Relaxed crystal structures

LiNiBO3 (P-6), relaxed in r2SCAN+U:
{"group": "P-6", "cell": {"a": 7.982, "c": 3.029}, "sites": [["Li", "3j", 0.3671, 0.0601, 0], ["Ni", "3k", 0.0495, 0.6991, 0.5], ["B", "1a", 0, 0, 0], ["B", "1c", "1/3", "2/3", 0], ["B", "1f", "2/3", "1/3", 0.5], ["O", "3j", 0.0827, 0.8848, 0], ["O", "3j", 0.1339, 0.5792, 0], ["O", "3k", 0.4671, 0.2319, 0.5]]}

LiNiBO3 (C2/c), relaxed in r2SCAN+U:
{"group": "C2/c", "cell": {"a": 5.273, "b": 8.781, "c": 9.681, "beta": 92.15}, "sites": [["Li", "8f", 0.6636, 0.5075, 0.1444], ["Ni", "8f", 0.1553, 0.3304, 0.1242], ["B", "8f", 0.1667, 0.6689, 0.1272], ["O", "8f", 0.4115, 0.1673, 0.0863], ["O", "8f", 0.7809, 0.3069, 0.1623], ["O", "8f", 0.3045, 0.5375, 0.1367]]}
